Relaxed structures from a DFT study of an adlayer of CH3C on Si-terminated PtSi(011) (axes b < a < c)

They can include metastable forms and reference structures, such as a clean host or a free molecule. Learned potentials proposed many of the starting structures, and made any amorphous part.

A slab (C2H3Pt48Si48), relaxed in rev-vdW-DF2 with the first 48 atoms held:
101
Lattice="13.2958 0 0 -5.9615 11.8844 0 0 0 25" pbc="T T F"
Si 6.135 1.099 6
Si 12.101 1.52 6
Si 1.321 4.07 6
Si 7.286 4.491 6
Si -3.494 7.041 6
Si 2.472 7.462 6
Si 4.988 10.012 6
Si -2.342 10.433 6
Pt 3.877 0.831 6.859
Pt 8.06 2.352 6.859
Pt -0.938 3.802 6.859
Pt 3.245 5.323 6.859
Pt 7.544 6.773 6.859
Pt -1.569 8.294 6.859
Pt 2.729 9.744 6.859
Pt 6.912 11.265 6.859
Pt 10.164 0.376 7.21
Pt 1.167 1.826 7.21
Pt 5.35 3.347 7.21
Pt 9.648 4.797 7.21
Pt 0.535 6.318 7.21
Pt 4.834 7.768 7.21
Pt -4.279 9.289 7.21
Pt 0.019 10.739 7.21
Si 7.906 0.108 8.069
Si 10.422 2.658 8.069
Si 3.091 3.079 8.069
Si 5.607 5.629 8.069
Si -1.723 6.051 8.069
Si 0.793 8.601 8.069
Si 6.758 9.022 8.069
Si -4.021 11.572 8.069
Si 4.608 0.151 9.099
Si 7.124 2.701 9.099
Si -0.206 3.122 9.099
Si 2.31 5.672 9.099
Si 8.275 6.093 9.099
Si -2.505 8.643 9.099
Si 3.461 9.065 9.099
Si 5.977 11.615 9.099
Pt 0.567 0.984 9.958
Pt 4.866 2.433 9.958
Pt 9.049 3.955 9.958
Pt 0.051 5.405 9.958
Pt 4.234 6.926 9.958
Pt 8.533 8.376 9.958
Pt -0.58 9.897 9.958
Pt 3.719 11.347 9.958
Pt 2.146 3.429 10.235
Pt 5.8 9.357 10.243
Pt -3.245 10.925 10.234
Pt 6.95 0.473 10.271
Pt 11.178 1.969 10.261
Pt 6.358 4.933 10.26
Pt -2.683 6.395 10.261
Pt 1.55 7.916 10.268
Si 7.725 10.637 11.042
Si 8.941 1.646 11.12
Si -1.973 4.257 11.119
Si 4.117 4.609 11.119
Si -0.68 7.575 11.108
Si 1.695 10.219 11.131
Si 2.814 1.307 11.211
Si 6.515 7.215 11.155
Si -1.563 10.13 12.247
Si 5.447 1.607 12.324
Si 8.008 4.19 12.307
Si 0.704 4.66 12.283
Si 3.247 7.194 12.29
Si 9.217 7.429 12.252
Si 4.378 10.559 12.282
Si -0.379 1.221 12.406
Pt -3.915 9.746 12.67
Pt 10.514 0.998 13.023
Pt 1.522 2.543 12.999
Pt 5.684 3.929 13.049
Pt 10.016 5.335 13.085
Pt 0.926 6.936 13.068
Pt 5.241 8.365 13.052
Pt 0.349 11.338 13.066
Pt 7.788 1.888 13.187
Pt -1.251 3.402 13.204
Pt 3.036 4.94 13.213
Pt -1.775 7.798 13.181
Pt 2.428 9.355 13.212
Pt 6.666 10.855 13.155
Pt 7.255 6.38 13.311
Pt 3.451 0.424 13.35
Si 3.706 2.731 14.126
Si 7.557 8.766 14.083
Si 2.659 11.64 14.145
Si 9.754 3.097 14.183
Si -0.98 5.67 14.181
Si 4.957 6.139 14.171
Si 0.126 9.082 14.164
Si -4.423 11.16 14.495
C 7.742 10.037 15.439
H 6.123 9.594 16.799
C 7.083 10.133 16.776
H 6.894 11.178 17.068
H 7.733 9.689 17.551

A slab (C2H3Pt48Si48), relaxed in rev-vdW-DF2 with the first 48 atoms held:
101
Lattice="13.2958 0 0 -5.9615 11.8844 0 0 0 25" pbc="T T F"
Si 6.135 1.099 6
Si 12.101 1.52 6
Si 1.321 4.07 6
Si 7.286 4.491 6
Si -3.494 7.041 6
Si 2.472 7.462 6
Si 4.988 10.012 6
Si -2.342 10.433 6
Pt 3.877 0.831 6.859
Pt 8.06 2.352 6.859
Pt -0.938 3.802 6.859
Pt 3.245 5.323 6.859
Pt 7.544 6.773 6.859
Pt -1.569 8.294 6.859
Pt 2.729 9.744 6.859
Pt 6.912 11.265 6.859
Pt 10.164 0.376 7.21
Pt 1.167 1.826 7.21
Pt 5.35 3.347 7.21
Pt 9.648 4.797 7.21
Pt 0.535 6.318 7.21
Pt 4.834 7.768 7.21
Pt -4.279 9.289 7.21
Pt 0.019 10.739 7.21
Si 7.906 0.108 8.069
Si 10.422 2.658 8.069
Si 3.091 3.079 8.069
Si 5.607 5.629 8.069
Si -1.723 6.051 8.069
Si 0.793 8.601 8.069
Si 6.758 9.022 8.069
Si -4.021 11.572 8.069
Si 4.608 0.151 9.099
Si 7.124 2.701 9.099
Si -0.206 3.122 9.099
Si 2.31 5.672 9.099
Si 8.275 6.093 9.099
Si -2.505 8.643 9.099
Si 3.461 9.065 9.099
Si 5.977 11.615 9.099
Pt 0.567 0.984 9.958
Pt 4.866 2.433 9.958
Pt 9.049 3.955 9.958
Pt 0.051 5.405 9.958
Pt 4.234 6.926 9.958
Pt 8.533 8.376 9.958
Pt -0.58 9.897 9.958
Pt 3.719 11.347 9.958
Pt 2.145 3.429 10.235
Pt 5.8 9.356 10.243
Pt -3.245 10.925 10.233
Pt 6.95 0.472 10.271
Pt 11.178 1.969 10.261
Pt 6.358 4.933 10.26
Pt -2.683 6.395 10.261
Pt 1.55 7.916 10.269
Si 7.725 10.637 11.041
Si 8.941 1.646 11.12
Si -1.973 4.257 11.119
Si 4.117 4.608 11.119
Si -0.68 7.575 11.108
Si 1.694 10.219 11.131
Si 2.813 1.306 11.211
Si 6.515 7.215 11.155
Si -1.563 10.13 12.247
Si 5.447 1.607 12.324
Si 8.008 4.19 12.307
Si 0.703 4.66 12.284
Si 3.247 7.194 12.29
Si 9.217 7.429 12.252
Si 4.378 10.559 12.282
Si -0.38 1.22 12.406
Pt -3.915 9.745 12.67
Pt 10.513 0.998 13.023
Pt 1.522 2.542 12.999
Pt 5.684 3.929 13.048
Pt 10.016 5.335 13.084
Pt 0.925 6.936 13.068
Pt 5.241 8.364 13.052
Pt 0.35 11.337 13.066
Pt 7.788 1.888 13.187
Pt -1.251 3.402 13.204
Pt 3.036 4.939 13.213
Pt -1.776 7.797 13.181
Pt 2.429 9.355 13.212
Pt 6.665 10.854 13.154
Pt 3.45 0.422 13.35
Pt 7.255 6.379 13.311
Si 3.705 2.73 14.127
Si 7.557 8.765 14.083
Si 2.659 11.64 14.145
Si 9.754 3.096 14.183
Si -0.981 5.67 14.181
Si 4.957 6.138 14.171
Si 0.126 9.082 14.164
Si -4.423 11.157 14.496
C 7.739 10.038 15.438
H 6.116 9.595 16.794
C 7.077 10.133 16.774
H 6.889 11.178 17.066
H 7.724 9.687 17.548

A slab (C2H3Pt48Si48), relaxed in rev-vdW-DF2 with the first 48 atoms held:
101
Lattice="13.2958 0 0 -5.9615 11.8844 0 0 0 25" pbc="T T F"
Si 6.135 1.099 6
Si 12.101 1.52 6
Si 1.321 4.07 6
Si 7.286 4.491 6
Si -3.494 7.041 6
Si 2.472 7.462 6
Si 4.988 10.012 6
Si -2.342 10.433 6
Pt 3.877 0.831 6.859
Pt 8.06 2.352 6.859
Pt -0.938 3.802 6.859
Pt 3.245 5.323 6.859
Pt 7.544 6.773 6.859
Pt -1.569 8.294 6.859
Pt 2.729 9.744 6.859
Pt 6.912 11.265 6.859
Pt 10.164 0.376 7.21
Pt 1.167 1.826 7.21
Pt 5.35 3.347 7.21
Pt 9.648 4.797 7.21
Pt 0.535 6.318 7.21
Pt 4.834 7.768 7.21
Pt -4.279 9.289 7.21
Pt 0.019 10.739 7.21
Si 7.906 0.108 8.069
Si 10.422 2.658 8.069
Si 3.091 3.079 8.069
Si 5.607 5.629 8.069
Si -1.723 6.051 8.069
Si 0.793 8.601 8.069
Si 6.758 9.022 8.069
Si -4.021 11.572 8.069
Si 4.608 0.151 9.099
Si 7.124 2.701 9.099
Si -0.206 3.122 9.099
Si 2.31 5.672 9.099
Si 8.275 6.093 9.099
Si -2.505 8.643 9.099
Si 3.461 9.065 9.099
Si 5.977 11.615 9.099
Pt 0.567 0.984 9.958
Pt 4.866 2.433 9.958
Pt 9.049 3.955 9.958
Pt 0.051 5.405 9.958
Pt 4.234 6.926 9.958
Pt 8.533 8.376 9.958
Pt -0.58 9.897 9.958
Pt 3.719 11.347 9.958
Pt 2.151 3.428 10.23
Pt 6.951 0.469 10.267
Pt 11.175 1.971 10.254
Pt 6.36 4.943 10.266
Pt -2.686 6.401 10.258
Pt 1.556 7.915 10.267
Pt 5.806 9.379 10.267
Pt -3.265 10.886 10.267
Si 8.933 1.654 11.113
Si -1.974 4.263 11.115
Si 4.12 4.611 11.115
Si 6.512 7.235 11.14
Si -0.673 7.575 11.086
Si 1.696 10.217 11.134
Si 7.76 10.62 11.103
Si 2.816 1.294 11.199
Si 9.235 7.506 12.243
Si 5.453 1.62 12.34
Si 8.021 4.21 12.297
Si 0.703 4.672 12.281
Si 3.262 7.196 12.286
Si -1.519 10.15 12.259
Si 4.363 10.562 12.266
Si -0.404 1.244 12.381
Pt -3.791 9.796 12.838
Pt 10.503 1.012 13.006
Pt 1.517 2.556 12.967
Pt 5.704 3.96 13.044
Pt 10.009 5.372 13.063
Pt 0.954 6.932 13.073
Pt 5.216 8.371 13.09
Pt 0.391 11.354 13.062
Pt 7.794 1.916 13.187
Pt -1.262 3.421 13.207
Pt 3.049 4.941 13.212
Pt -1.728 7.781 13.16
Pt 2.446 9.359 13.218
Pt 6.642 10.868 13.174
Pt 3.453 0.444 13.329
Pt 7.272 6.428 13.272
Si 3.704 2.736 14.106
Si 7.49 8.79 14.124
Si 2.679 11.661 14.146
Si 9.75 3.128 14.174
Si -0.968 5.674 14.184
Si 4.978 6.133 14.173
Si 0.151 9.086 14.161
Si -4.613 11.36 14.512
C -4.452 9.581 15.133
H -3.277 7.927 15.904
C -3.521 8.977 16.134
H -2.577 9.541 16.206
H -4 8.992 17.128

A slab (C2H3Pt48Si48), relaxed in rev-vdW-DF2 with the first 48 atoms held:
101
Lattice="13.2958 0 0 -5.9615 11.8844 0 0 0 25" pbc="T T F"
Si 6.135 1.099 6
Si 12.101 1.52 6
Si 1.321 4.07 6
Si 7.286 4.491 6
Si -3.494 7.041 6
Si 2.472 7.462 6
Si 4.988 10.012 6
Si -2.342 10.433 6
Pt 3.877 0.831 6.859
Pt 8.06 2.352 6.859
Pt -0.938 3.802 6.859
Pt 3.245 5.323 6.859
Pt 7.544 6.773 6.859
Pt -1.569 8.294 6.859
Pt 2.729 9.744 6.859
Pt 6.912 11.265 6.859
Pt 10.164 0.376 7.21
Pt 1.167 1.826 7.21
Pt 5.35 3.347 7.21
Pt 9.648 4.797 7.21
Pt 0.535 6.318 7.21
Pt 4.834 7.768 7.21
Pt -4.279 9.289 7.21
Pt 0.019 10.739 7.21
Si 7.906 0.108 8.069
Si 10.422 2.658 8.069
Si 3.091 3.079 8.069
Si 5.607 5.629 8.069
Si -1.723 6.051 8.069
Si 0.793 8.601 8.069
Si 6.758 9.022 8.069
Si -4.021 11.572 8.069
Si 4.608 0.151 9.099
Si 7.124 2.701 9.099
Si -0.206 3.122 9.099
Si 2.31 5.672 9.099
Si 8.275 6.093 9.099
Si -2.505 8.643 9.099
Si 3.461 9.065 9.099
Si 5.977 11.615 9.099
Pt 0.567 0.984 9.958
Pt 4.866 2.433 9.958
Pt 9.049 3.955 9.958
Pt 0.051 5.405 9.958
Pt 4.234 6.926 9.958
Pt 8.533 8.376 9.958
Pt -0.58 9.897 9.958
Pt 3.719 11.347 9.958
Pt 6.966 0.457 10.23
Pt 11.174 1.972 10.266
Pt 2.129 3.43 10.258
Pt 6.37 4.943 10.267
Pt -2.676 6.407 10.268
Pt 1.549 7.915 10.267
Pt 5.804 9.382 10.267
Pt -3.268 10.884 10.254
Si 2.84 1.291 11.115
Si 8.934 1.64 11.115
Si -1.969 4.263 11.141
Si 4.141 4.604 11.085
Si 6.511 7.245 11.134
Si -0.722 7.649 11.102
Si 7.786 10.567 11.113
Si 1.668 10.207 11.199
Si 0.753 4.534 12.243
Si -0.461 1.239 12.297
Si 5.517 1.701 12.281
Si 8.076 4.224 12.285
Si 3.295 7.179 12.259
Si 9.177 7.59 12.266
Si 4.306 10.533 12.34
Si -1.551 10.156 12.382
Pt 1.022 6.825 12.838
Pt 10.518 0.988 13.044
Pt -3.94 9.925 13.006
Pt 0.37 11.469 12.967
Pt 1.528 2.401 13.063
Pt 5.768 3.961 13.072
Pt 10.03 5.399 13.09
Pt 5.205 8.382 13.062
Pt 3.552 0.449 13.207
Pt 7.863 1.97 13.212
Pt 3.087 4.81 13.16
Pt 7.261 6.388 13.218
Pt -1.839 7.896 13.173
Pt 6.647 10.829 13.186
Pt -1.21 3.455 13.273
Pt 2.306 9.356 13.329
Si -0.993 5.817 14.123
Si 7.493 8.69 14.146
Si 2.556 11.649 14.105
Si 1.269 0.157 14.174
Si 3.846 2.702 14.183
Si 9.792 3.161 14.173
Si 4.966 6.114 14.161
Si 0.201 8.388 14.513
C 0.362 6.606 15.131
H 1.533 4.948 15.901
C 1.294 6 16.13
H 2.242 6.56 16.196
H 0.819 6.02 17.126

A slab (C2H3Pt48Si48), relaxed in rev-vdW-DF2 with the first 48 atoms held:
101
Lattice="13.2958 0 0 -5.9615 11.8844 0 0 0 25" pbc="T T F"
Si 6.135 1.099 6
Si 12.101 1.52 6
Si 1.321 4.07 6
Si 7.286 4.491 6
Si -3.494 7.041 6
Si 2.472 7.462 6
Si 4.988 10.012 6
Si -2.342 10.433 6
Pt 3.877 0.831 6.859
Pt 8.06 2.352 6.859
Pt -0.938 3.802 6.859
Pt 3.245 5.323 6.859
Pt 7.544 6.773 6.859
Pt -1.569 8.294 6.859
Pt 2.729 9.744 6.859
Pt 6.912 11.265 6.859
Pt 10.164 0.376 7.21
Pt 1.167 1.826 7.21
Pt 5.35 3.347 7.21
Pt 9.648 4.797 7.21
Pt 0.535 6.318 7.21
Pt 4.834 7.768 7.21
Pt -4.279 9.289 7.21
Pt 0.019 10.739 7.21
Si 7.906 0.108 8.069
Si 10.422 2.658 8.069
Si 3.091 3.079 8.069
Si 5.607 5.629 8.069
Si -1.723 6.051 8.069
Si 0.793 8.601 8.069
Si 6.758 9.022 8.069
Si -4.021 11.572 8.069
Si 4.608 0.151 9.099
Si 7.124 2.701 9.099
Si -0.206 3.122 9.099
Si 2.31 5.672 9.099
Si 8.275 6.093 9.099
Si -2.505 8.643 9.099
Si 3.461 9.065 9.099
Si 5.977 11.615 9.099
Pt 0.567 0.984 9.958
Pt 4.866 2.433 9.958
Pt 9.049 3.955 9.958
Pt 0.051 5.405 9.958
Pt 4.234 6.926 9.958
Pt 8.533 8.376 9.958
Pt -0.58 9.897 9.958
Pt 3.719 11.347 9.958
Pt 6.949 0.511 10.221
Pt 11.17 1.954 10.294
Pt 2.136 3.448 10.265
Pt 6.361 4.934 10.268
Pt -2.675 6.415 10.267
Pt 1.522 7.91 10.265
Pt 5.816 9.383 10.26
Pt -3.273 10.872 10.26
Si 1.732 10.226 11.036
Si 2.823 1.301 11.104
Si 8.952 1.63 11.149
Si -1.974 4.269 11.132
Si 4.134 4.598 11.126
Si 6.537 7.232 11.111
Si 7.792 10.553 11.129
Si -0.706 7.582 11.194
Si 3.254 7.08 12.246
Si -0.516 1.212 12.315
Si 5.494 1.689 12.261
Si 8.069 4.181 12.287
Si 0.688 4.613 12.298
Si 9.262 7.588 12.314
Si -1.64 10.128 12.294
Si 4.383 10.518 12.287
Pt 0.338 11.367 12.808
Pt 1.491 2.424 13.03
Pt 5.263 8.313 13.003
Pt 2.492 9.198 13.029
Pt 5.739 3.945 13.066
Pt 10.039 5.405 13.068
Pt 0.864 6.888 13.093
Pt -3.933 9.898 13.07
Pt 3.527 0.447 13.181
Pt 10.456 0.861 13.216
Pt 7.847 1.915 13.23
Pt -1.286 3.363 13.224
Pt 3.014 4.844 13.206
Pt 7.287 6.348 13.192
Pt 6.67 10.807 13.212
Pt -1.754 7.923 13.341
Si -1.005 5.682 14.148
Si 4.98 6.095 14.142
Si 1.258 0.188 14.168
Si 3.792 2.704 14.168
Si 9.752 3.136 14.195
Si 7.48 8.64 14.167
Si 0.391 9.34 14.229
Si 2.364 11.495 14.153
C 1.911 9.982 15.201
H 3.704 9.509 16.315
C 2.609 9.401 16.392
H 2.384 8.329 16.51
H 2.289 9.918 17.312

A slab (C8H12Pt48Si48), relaxed in rev-vdW-DF2 with the first 48 atoms held:
116
Lattice="13.2958 0 0 -5.9615 11.8844 0 0 0 25" pbc="T T F"
Si 6.135 1.099 6
Si 12.101 1.52 6
Si 1.321 4.07 6
Si 7.286 4.491 6
Si -3.494 7.041 6
Si 2.472 7.462 6
Si 4.988 10.012 6
Si -2.342 10.433 6
Pt 3.877 0.831 6.859
Pt 8.06 2.352 6.859
Pt -0.938 3.802 6.859
Pt 3.245 5.323 6.859
Pt 7.544 6.773 6.859
Pt -1.569 8.294 6.859
Pt 2.729 9.744 6.859
Pt 6.912 11.265 6.859
Pt 10.164 0.376 7.21
Pt 1.167 1.826 7.21
Pt 5.35 3.347 7.21
Pt 9.648 4.797 7.21
Pt 0.535 6.318 7.21
Pt 4.834 7.768 7.21
Pt -4.279 9.289 7.21
Pt 0.019 10.739 7.21
Si 7.906 0.108 8.069
Si 10.422 2.658 8.069
Si 3.091 3.079 8.069
Si 5.607 5.629 8.069
Si -1.723 6.051 8.069
Si 0.793 8.601 8.069
Si 6.758 9.022 8.069
Si -4.021 11.572 8.069
Si 4.608 0.151 9.099
Si 7.124 2.701 9.099
Si -0.206 3.122 9.099
Si 2.31 5.672 9.099
Si 8.275 6.093 9.099
Si -2.505 8.643 9.099
Si 3.461 9.065 9.099
Si 5.977 11.615 9.099
Pt 0.567 0.984 9.958
Pt 4.866 2.433 9.958
Pt 9.049 3.955 9.958
Pt 0.051 5.405 9.958
Pt 4.234 6.926 9.958
Pt 8.533 8.376 9.958
Pt -0.58 9.897 9.958
Pt 3.719 11.347 9.958
Pt 6.385 4.926 10.232
Pt -2.673 6.392 10.226
Pt 6.937 0.465 10.273
Pt 11.18 1.977 10.273
Pt 2.127 3.404 10.307
Pt 1.539 7.92 10.257
Pt 5.791 9.353 10.33
Pt -3.235 10.89 10.307
Si 4.12 4.64 11.047
Si 7.81 10.596 11.002
Si 8.909 1.691 11.059
Si 6.516 7.211 11.119
Si -0.703 7.585 11.089
Si -2.002 4.266 11.207
Si 1.674 10.209 11.151
Si 2.885 1.284 11.275
Si 4.327 10.396 12.234
Si -0.397 1.189 12.271
Si 5.503 1.667 12.305
Si 8.21 4.191 12.345
Si 0.535 4.554 12.298
Si 3.157 7.184 12.285
Si 9.22 7.649 12.267
Si -1.51 10.218 12.27
Pt 10.604 0.842 12.809
Pt 5.897 4.022 12.863
Pt 2.877 4.89 13.034
Pt 10.021 5.549 13.006
Pt 0.839 6.915 13.004
Pt -3.734 9.942 12.989
Pt 6.635 10.67 13.011
Pt 7.853 1.907 13.143
Pt 1.45 2.399 13.088
Pt 0.356 11.38 13.124
Pt 7.283 6.469 13.243
Pt -1.745 7.916 13.181
Pt 5.083 8.216 13.295
Pt 2.394 9.38 13.297
Pt -1.416 3.405 13.355
Pt 3.617 0.687 13.545
Si -1.089 5.706 14.138
Si 4.871 5.842 14.12
Si 7.461 8.706 14.142
Si 2.666 11.714 14.139
Si 3.963 3.081 14.174
Si 0.124 9.1 14.225
Si 9.852 2.4 14.532
Si -4.957 11.303 14.535
C 1.805 1.061 14.73
C 9.996 0.606 15.127
C 5.154 4.225 15.088
C -4.56 9.599 15.182
H 5.206 10.828 15.882
H -3.262 8.079 16.002
C 1.851 1.676 16.116
C 4.97 11.878 16.119
H 11.879 0.558 16.187
H 2.494 2.572 16.17
H 6.481 2.893 16.151
C 6.106 3.928 16.207
H 6.977 4.603 16.196
C -3.624 9.094 16.234
H -2.744 9.747 16.349
H 0.843 1.992 16.438
H 2.235 0.955 16.86
H 10.462 0.01 17.119
H 5.593 4.047 17.178
H -4.145 9.048 17.207

A slab (C8H12Pt48Si48), relaxed in rev-vdW-DF2 with the first 48 atoms held:
116
Lattice="13.2958 0 0 -5.9615 11.8844 0 0 0 25" pbc="T T F"
Si 6.135 1.099 6
Si 12.101 1.52 6
Si 1.321 4.07 6
Si 7.286 4.491 6
Si -3.494 7.041 6
Si 2.472 7.462 6
Si 4.988 10.012 6
Si -2.342 10.433 6
Pt 3.877 0.831 6.859
Pt 8.06 2.352 6.859
Pt -0.938 3.802 6.859
Pt 3.245 5.323 6.859
Pt 7.544 6.773 6.859
Pt -1.569 8.294 6.859
Pt 2.729 9.744 6.859
Pt 6.912 11.265 6.859
Pt 10.164 0.376 7.21
Pt 1.167 1.826 7.21
Pt 5.35 3.347 7.21
Pt 9.648 4.797 7.21
Pt 0.535 6.318 7.21
Pt 4.834 7.768 7.21
Pt -4.279 9.289 7.21
Pt 0.019 10.739 7.21
Si 7.906 0.108 8.069
Si 10.422 2.658 8.069
Si 3.091 3.079 8.069
Si 5.607 5.629 8.069
Si -1.723 6.051 8.069
Si 0.793 8.601 8.069
Si 6.758 9.022 8.069
Si -4.021 11.572 8.069
Si 4.608 0.151 9.099
Si 7.124 2.701 9.099
Si -0.206 3.122 9.099
Si 2.31 5.672 9.099
Si 8.275 6.093 9.099
Si -2.505 8.643 9.099
Si 3.461 9.065 9.099
Si 5.977 11.615 9.099
Pt 0.567 0.984 9.958
Pt 4.866 2.433 9.958
Pt 9.049 3.955 9.958
Pt 0.051 5.405 9.958
Pt 4.234 6.926 9.958
Pt 8.533 8.376 9.958
Pt -0.58 9.897 9.958
Pt 3.719 11.347 9.958
Pt 11.218 1.98 10.219
Pt 2.122 3.395 10.208
Pt 6.369 4.979 10.242
Pt 1.589 7.922 10.219
Pt 5.789 9.337 10.208
Pt -3.26 10.921 10.242
Pt 6.939 0.422 10.321
Pt -2.69 6.365 10.321
Si 8.957 1.661 11.032
Si 4.028 4.687 11.024
Si -0.672 7.603 11.032
Si 7.695 10.63 11.024
Si 2.828 1.275 11.226
Si -1.958 4.241 11.222
Si 6.495 7.217 11.226
Si 1.71 10.183 11.222
Si 5.375 1.313 12.3
Si 7.973 4.052 12.265
Si 0.701 4.619 12.281
Si 9.041 7.254 12.3
Si -1.657 9.994 12.264
Si 4.368 10.562 12.28
Si -0.327 1.27 12.428
Si 3.34 7.212 12.429
Pt 5.611 3.692 12.631
Pt -4.019 9.633 12.633
Pt 10.597 0.987 12.858
Pt 0.969 6.929 12.857
Pt 7.65 1.658 12.998
Pt 1.577 2.538 12.977
Pt -1.98 7.6 12.998
Pt 5.244 8.481 12.976
Pt 3.063 4.96 13.156
Pt 6.729 10.903 13.156
Pt 9.835 5.091 13.268
Pt 0.206 11.034 13.267
Pt 3.408 0.366 13.434
Pt -1.187 3.513 13.376
Pt 7.074 6.308 13.435
Pt 2.48 9.455 13.376
Si 3.772 2.746 14.091
Si 7.437 8.688 14.09
Si 9.745 2.794 14.184
Si 0.116 8.736 14.182
Si -0.834 5.932 14.297
Si 2.834 11.874 14.297
Si 5.22 5.088 14.515
Si -4.409 11.035 14.513
C 8.53 1.699 15.15
C -1.1 7.642 15.148
C 7.724 9.938 15.447
C 4.084 3.974 15.46
H 7.184 3.059 16.16
H -2.443 9.006 16.157
C 7.635 2.062 16.299
C -1.995 8.007 16.296
H 6.813 1.337 16.416
H -2.82 7.285 16.413
C 3.49 4.062 16.831
H 6.087 9.613 16.822
C 7.099 10.047 16.802
H 2.473 3.639 16.864
H 7.028 11.092 17.143
H 8.207 2.087 17.242
H 3.441 5.098 17.197
H -1.424 8.031 17.24
H 4.106 3.489 17.547
H 7.705 9.499 17.545

A slab (C8H12Pt48Si48), relaxed in rev-vdW-DF2 with the first 48 atoms held:
116
Lattice="13.2958 0 0 -5.9615 11.8844 0 0 0 25" pbc="T T F"
Si 6.135 1.099 6
Si 12.101 1.52 6
Si 1.321 4.07 6
Si 7.286 4.491 6
Si -3.494 7.041 6
Si 2.472 7.462 6
Si 4.988 10.012 6
Si -2.342 10.433 6
Pt 3.877 0.831 6.859
Pt 8.06 2.352 6.859
Pt -0.938 3.802 6.859
Pt 3.245 5.323 6.859
Pt 7.544 6.773 6.859
Pt -1.569 8.294 6.859
Pt 2.729 9.744 6.859
Pt 6.912 11.265 6.859
Pt 10.164 0.376 7.21
Pt 1.167 1.826 7.21
Pt 5.35 3.347 7.21
Pt 9.648 4.797 7.21
Pt 0.535 6.318 7.21
Pt 4.834 7.768 7.21
Pt -4.279 9.289 7.21
Pt 0.019 10.739 7.21
Si 7.906 0.108 8.069
Si 10.422 2.658 8.069
Si 3.091 3.079 8.069
Si 5.607 5.629 8.069
Si -1.723 6.051 8.069
Si 0.793 8.601 8.069
Si 6.758 9.022 8.069
Si -4.021 11.572 8.069
Si 4.608 0.151 9.099
Si 7.124 2.701 9.099
Si -0.206 3.122 9.099
Si 2.31 5.672 9.099
Si 8.275 6.093 9.099
Si -2.505 8.643 9.099
Si 3.461 9.065 9.099
Si 5.977 11.615 9.099
Pt 0.567 0.984 9.958
Pt 4.866 2.433 9.958
Pt 9.049 3.955 9.958
Pt 0.051 5.405 9.958
Pt 4.234 6.926 9.958
Pt 8.533 8.376 9.958
Pt -0.58 9.897 9.958
Pt 3.719 11.347 9.958
Pt 11.205 1.959 10.245
Pt 5.805 9.372 10.234
Pt 6.943 0.418 10.297
Pt 2.128 3.428 10.266
Pt 6.361 4.958 10.27
Pt -2.691 6.4 10.331
Pt 1.57 7.911 10.292
Pt -3.27 10.883 10.256
Si 8.949 1.663 10.996
Si 2.84 1.284 11.15
Si -1.965 4.26 11.128
Si 4.081 4.682 11.055
Si -0.686 7.634 11.061
Si 7.793 10.54 11.096
Si 6.455 7.247 11.214
Si 1.742 10.174 11.256
Si 5.469 1.522 12.202
Si 8.046 4.205 12.248
Si -0.286 1.254 12.263
Si 0.742 4.612 12.26
Si 9.035 7.493 12.337
Si -1.618 10.101 12.31
Si 4.366 10.64 12.309
Si 3.314 7.214 12.362
Pt 5.755 3.844 12.799
Pt 10.75 1.059 12.914
Pt 1.035 6.961 12.937
Pt 7.801 1.847 12.998
Pt 5.146 8.53 13.002
Pt -3.943 9.86 13.005
Pt 1.575 2.446 13.133
Pt 3.039 4.899 13.143
Pt -1.942 7.767 13.062
Pt 0.317 11.263 13.062
Pt -1.178 3.511 13.24
Pt 6.747 10.857 13.187
Pt 3.564 0.441 13.292
Pt 9.88 5.283 13.297
Pt 7.068 6.388 13.347
Pt 2.464 9.579 13.526
Si 3.831 2.794 14.138
Si -1.063 5.757 14.121
Si 7.37 8.676 14.14
Si 8.839 0.08 14.222
Si 1.303 0.16 14.211
Si 9.715 2.884 14.158
Si -0.159 8.317 14.523
Si 5.032 5.396 14.551
C 0.677 9.942 14.712
C 9.989 1.273 15.145
C 5.204 3.592 15.11
C 0.248 6.609 15.138
H 6.45 1.95 15.788
H 1.522 5.056 15.941
C 6.178 2.981 16.067
H 7.107 3.573 16.137
C 0.718 10.555 16.098
C 1.195 6.083 16.171
H 1.376 11.441 16.159
H 5.381 11.873 16.237
C 10.934 1.012 16.279
H 11.784 1.713 16.276
H 2.096 6.712 16.259
H -0.292 10.88 16.408
H 1.085 9.831 16.847
H 5.726 2.944 17.074
H 10.404 1.122 17.241
H 0.697 6.062 17.156
